Relaxed surfaces of LaBeSi (P63/mmc)

Miller indices refer to the conventional cell with roughly a = 4.0 Å, c = 8.4 Å. A slab's termination, or an adsorbate's site, needn't be the most stable one. Unless it was free, the lattice is the bulk crystal's, which may come from another functional.

A (10-12) slab (8 Be, 8 La and 8 Si atoms, net moment 0.4 μB), relaxed in r2SCAN:
24
Lattice="4.0073 0 0 0 11.2512 0 0 0 24.7446" pbc="T T F"
Si 0 6.776 8.077
Be 2.004 1.101 8.157
La 2.004 9.077 8.21
La 0 3.558 8.274
Si 0 0.331 8.731
Be 2.004 6.019 8.827
Si 2.004 4.425 10.501
Be 0 10.087 10.509
La 2.004 1.334 11.063
La 0 6.935 11.09
Be 0 3.749 11.442
Si 2.004 9.402 11.413
Si 0 2.396 13.332
Be 2.004 8.049 13.303
La 2.004 4.862 13.655
La 0 10.464 13.682
Be 2.004 1.711 14.236
Si 0 7.373 14.243
Be 0 5.779 15.918
Si 2.004 0.216 16.014
La 0 2.721 16.535
La 2.004 8.24 16.47
Be 0 10.696 16.588
Si 2.004 5.021 16.668

A (0001) slab (4 Be, 4 La and 4 Si atoms, net moment 0.6 μB), relaxed in r2SCAN with the first 6 atoms held:
12
Lattice="4.0073 0 0 -2.0037 3.4705 0 0 0 31.1365" pbc="T T F"
Si 2.004 1.157 12.248
Be 0 2.314 12.248
La 0 0 14.461
Be 2.004 1.157 16.675
Si 0 2.314 16.675
La 0 0 18.889
Be 2.004 1.157 7.86
Si 0 2.314 8.059
La 0 0 9.919
Si 2.004 1.157 21.102
Be 0 2.314 21.168
La 0 0 23.208

A (20-23) slab (14 Be, 14 La and 14 Si atoms, net moment 2 μB), relaxed in r2SCAN with the first 15 atoms held:
42
Lattice="4.0073 0 0 2.0037 20.5439 0 0 0 26.3606" pbc="T T F"
Si 4.007 14.532 11.56
La 2.004 17.026 11.684
Si 4.007 19.521 11.809
Be 2.004 8.956 12.308
La 4.007 11.451 12.432
Be 2.004 13.945 12.557
Si 4.007 3.38 13.056
La 2.004 5.875 13.18
Si 4.007 8.37 13.305
Be 4.007 18.349 13.804
La 4.007 0.299 13.928
Be 2.004 2.794 14.053
Si 2.004 12.773 14.552
La 4.007 15.268 14.676
Si 2.004 17.762 14.801
La 4.007 3.747 8.119
Be 2.004 1.44 8.165
La 4.007 18.755 8.62
Si 2.004 16.45 8.744
Si 4.007 0.732 8.847
La 2.004 13.321 9.436
Be 4.007 10.839 9.626
Be 4.007 15.814 9.623
Si 2.004 5.138 10.055
La 4.007 7.672 10.24
Si 2.004 10.153 10.31
Be 2.004 20.061 10.81
La 2.004 2.074 11
Be 4.007 4.551 11.065
Be 4.007 7.048 15.241
La 2.004 9.587 15.455
Be 4.007 12.203 15.552
Si 2.004 1.606 16.059
Si 2.004 6.393 16.108
La 4.007 4.123 16.279
Be 4.007 0.908 16.744
Be 2.004 16.534 16.723
La 4.007 19.015 16.921
Si 4.007 11.1 17.586
Si 4.007 15.932 17.61
La 2.004 13.685 17.745
Be 2.004 10.71 18.249

A (11-24) slab (14 Be, 14 La and 14 Si atoms, net moment 4.6 μB), relaxed in r2SCAN:
42
Lattice="6.9409 0 0 0 11.9436 0 0 0 24.5533" pbc="T T F"
La 6.927 0.074 7.874
La 0.014 6.046 7.874
Si 1.104 3.119 7.973
Si 5.837 9.091 7.973
Be 5.916 2.976 8.185
Be 1.025 8.948 8.185
Si 4.602 1.611 9.32
Be 2.295 1.689 9.336
La 3.451 4.591 9.26
Si 2.339 7.582 9.32
Be 4.646 7.661 9.336
La 3.49 10.562 9.26
Si 1.156 0.256 10.733
Si 5.785 6.228 10.733
Be 5.767 0.273 10.766
Be 1.173 6.245 10.766
La 0.013 3.265 10.903
La 6.928 9.237 10.903
La 3.47 1.938 12.277
Si 2.357 4.924 12.277
Be 4.632 4.924 12.277
La 3.47 7.91 12.277
Be 2.309 10.896 12.277
Si 4.584 10.896 12.277
La 6.928 0.612 13.65
La 0.013 6.583 13.65
Be 1.173 3.603 13.787
Si 5.785 3.62 13.82
Si 1.156 9.592 13.82
Be 5.767 9.575 13.787
Be 4.646 2.188 15.218
Si 2.339 2.266 15.233
Be 2.295 8.159 15.218
Si 4.602 8.237 15.233
La 3.451 5.257 15.294
La 3.49 11.229 15.294
Be 1.025 0.9 16.369
Be 5.916 6.872 16.369
Si 5.837 0.757 16.581
Si 1.104 6.729 16.581
La 0.014 3.802 16.679
La 6.927 9.774 16.679
